Relaxed surfaces of Cs2PbO3 (Cmcm)

Miller indices refer to the conventional cell with roughly a = 11.4 Å, b = 7.9 Å, c = 6.1 Å. A slab's termination, or an adsorbate's site, needn't be the most stable one. Unless it was free, the lattice is the bulk crystal's, which may come from another functional.

A (110) slab (8 Cs, 12 O and 4 Pb atoms), relaxed in r2SCAN+rVV10 with the first 6 atoms held:
24
Lattice="6.0438 0 0 0 6.8447 0 0 0 28.9816" pbc="T T F"
Cs 4.533 3.985 12.508
O 1.511 5.5 13.541
Cs 1.511 2.685 14.39
Cs 4.533 0.157 14.592
O 4.533 4.188 15.44
Cs 1.511 5.702 16.474
Cs 4.533 4.75 8.345
O 4.533 2.238 9.391
Cs 1.511 3.125 10.143
O 3.05 5.946 10.458
O 6.016 5.946 10.458
Pb 4.533 0.699 10.745
Pb 1.511 6.639 11.847
O 0.02 1.366 12.141
O 3.002 1.366 12.141
O 3.042 1.477 16.841
O 6.024 1.477 16.841
Pb 4.533 3.049 17.135
Pb 1.511 2.143 18.237
O 0.028 3.742 18.523
O 2.994 3.742 18.523
Cs 4.533 6.563 18.839
O 1.511 0.604 19.59
Cs 1.511 4.938 20.637

A (100) slab (8 Cs, 12 O and 4 Pb atoms), relaxed in r2SCAN+rVV10:
24
Lattice="6.0438 0 0 0 7.7812 0 0 0 25.6781" pbc="T T F"
Cs 4.533 1.368 8.188
Cs 1.511 6.414 8.188
O 0 3.891 8.646
O 3.022 3.891 8.646
O 1.511 1.119 9.947
O 4.533 6.662 9.947
Pb 1.511 3.165 10.018
Pb 4.533 4.616 10.018
O 0 3.891 11.45
O 3.022 3.891 11.45
Cs 4.533 1.132 11.861
Cs 1.511 6.649 11.861
Cs 1.511 2.758 13.817
Cs 4.533 5.023 13.817
O 0 0 14.229
O 3.022 0 14.229
Pb 4.533 0.726 15.66
O 4.533 2.772 15.731
O 1.511 5.01 15.731
Pb 1.511 7.056 15.66
O 0 0 17.033
O 3.022 0 17.033
Cs 1.511 2.523 17.49
Cs 4.533 5.258 17.49

A (311) slab (16 Cs, 24 O and 8 Pb atoms), relaxed in r2SCAN+rVV10 with the first 22 atoms held:
48
Lattice="9.1311 0 0 0.6849 9.8288 0 0 0 27.4552" pbc="T T F"
Pb 1.826 3.964 11.78
O 8.786 3.74 11.888
Cs 8.357 6.874 11.914
Cs 4.803 0.325 11.983
O 2.361 8.505 11.952
Cs 8.698 0.643 12.522
O 2.693 2.292 12.552
Cs 5.828 3.923 12.591
O 5.399 7.056 12.616
Pb 3.229 6.833 12.724
O 1.655 5.459 13.363
O 7.4 8.775 14.092
Pb 5.826 7.402 14.731
O 3.655 7.178 14.839
Cs 2.542 0.483 14.865
O 5.677 2.114 14.903
Cs 8.803 3.763 14.933
Cs 3.567 4.08 15.473
O 6.693 5.729 15.503
Cs 0.698 7.36 15.542
O 8.715 0.665 15.567
Pb 6.544 0.442 15.675
O 8.368 1.742 8.261
Cs 0.759 6.424 8.606
O 4.787 0.362 8.745
Pb 6.812 0.528 8.986
Cs 4.4 3.385 8.97
O 7.384 5.053 9.26
Cs 1.796 0.418 9.48
Cs 5.501 7.122 9.52
O 1.359 3.52 9.655
O 8.347 8.624 9.655
Pb 8.328 3.323 9.798
O 6.746 2.002 10.56
O 3.357 5.355 11.085
O 5.698 8.879 16.371
O 1.624 2.403 16.895
Pb 9.173 1.083 17.657
O 7.011 0.886 17.8
O 0.708 5.61 17.8
Cs 3.554 7.113 17.936
Cs 6.574 3.988 17.975
O 1.671 9.181 18.195
Cs 3.97 1.021 18.485
Pb 1.558 3.878 18.469
O 3.583 4.044 18.71
Cs 8.296 7.811 18.849
O 9.133 2.664 19.194

A (111) slab (12 Cs, 18 O and 6 Pb atoms), relaxed in r2SCAN+rVV10 with the first 14 atoms held:
36
Lattice="6.8447 0 0 2.4219 8.8041 0 0 0 29.0392" pbc="T T F"
Cs 7.703 8.702 12.06
Cs 5.986 3.744 12.585
O 1.048 1.237 12.874
Cs 4.686 7.187 13.49
Pb 2.609 2.44 13.816
O 3.375 4.48 13.968
O 7.501 6.57 14.073
O 3.767 1.221 14.966
O 1.048 3.311 15.071
Pb 1.813 5.352 15.223
Cs 6.581 0.604 15.549
O 3.375 6.555 16.165
Cs 5.281 4.047 16.454
Cs 5.986 7.893 16.98
O 3.816 6.076 8.297
Cs 8.663 8.344 8.293
Cs 4.727 3.201 8.94
O 3.322 0.292 9.437
Pb 5.024 7.088 9.56
O 7.138 2.138 9.792
Pb 1.776 1.199 10.816
O 6.309 6.062 10.751
O 3.494 7.927 10.811
Cs 2.135 5.206 10.995
O 3.324 2.427 11.689
O 7.944 5.365 17.35
Cs 2.288 2.585 18.044
Pb 2.647 6.592 18.223
O 3.351 8.669 18.228
O 4.958 1.729 18.288
O 4.129 5.654 19.248
Pb 6.243 0.704 19.479
O 7.946 7.499 19.602
Cs 6.54 4.591 20.099
O 0.607 1.716 20.742
Cs 5.026 8.251 20.746

A (110) slab (12 Cs, 18 O and 6 Pb atoms), relaxed in r2SCAN+rVV10 with the first 16 atoms held:
36
Lattice="6.0438 0 0 0 6.8447 0 0 0 35.3835" pbc="T T F"
O 1.511 5.5 13.541
Cs 1.511 2.685 14.39
Cs 4.533 0.157 14.592
O 4.533 4.188 15.44
Cs 1.511 5.702 16.474
O 0 1.469 16.888
O 3.022 1.469 16.888
Pb 4.533 3.03 17.116
Pb 1.511 2.234 18.268
O 0 3.796 18.495
O 3.022 3.796 18.495
Cs 4.533 6.407 18.91
O 1.511 1.077 19.943
Cs 1.511 5.107 20.792
Cs 4.533 2.579 20.994
O 4.533 6.61 21.842
Cs 4.533 4.759 8.347
O 4.533 2.248 9.393
Cs 1.511 3.134 10.152
O 3.051 5.956 10.462
O 6.014 5.956 10.462
Pb 4.533 0.711 10.748
Pb 1.511 6.645 11.85
O 0.02 1.372 12.147
O 3.002 1.372 12.147
Cs 4.533 4.012 12.514
Cs 1.511 1.253 22.87
O 3.042 3.892 23.237
O 6.024 3.892 23.237
Pb 4.533 5.464 23.534
Pb 1.511 4.554 24.635
O 0.03 6.153 24.922
O 2.992 6.153 24.922
Cs 4.533 2.13 25.232
O 1.511 3.016 25.99
Cs 1.511 0.505 27.036
